Relaxed crystal structures

PbSb2O6 (P-31m), relaxed in PBE:
{"group": "P-31m", "cell": {"a": 5.386, "c": 5.476}, "sites": [["Pb", "1a", 0, 0, 0], ["Sb", "2d", "1/3", "2/3", 0.5], ["O", "6k", 0.3791, 0, 0.2948]]}

ScSbO4 (Cmmm), relaxed in PBE:
{"group": "Cmmm", "cell": {"a": 6.656, "b": 6.972, "c": 3.167}, "sites": [["Sb", "2a", 0, 0, 0], ["Sc", "2c", 0.5, 0, 0.5], ["O", "4g", 0.2968, 0, 0], ["O", "4j", 0, 0.1877, 0.5]]}

ScSbO4 (P2/c), relaxed in PBE:
{"group": "P2/c", "cell": {"a": 4.823, "b": 5.726, "c": 5.235, "beta": 92.7}, "sites": [["Sc", "2f", 0.5, 0.6615, 0.25], ["Sb", "2e", 0, 0.1625, 0.25], ["O", "4g", 0.221, 0.8942, 0.4337], ["O", "4g", 0.2657, 0.3843, 0.4078]]}

InSbO4 (P2/c), relaxed in PBE:
{"group": "P2/c", "cell": {"a": 4.873, "b": 5.851, "c": 5.3, "beta": 93.22}, "sites": [["In", "2f", 0.5, 0.6699, 0.25], ["Sb", "2e", 0, 0.1605, 0.25], ["O", "4g", 0.2185, 0.9005, 0.4379], ["O", "4g", 0.2589, 0.3816, 0.405]]}
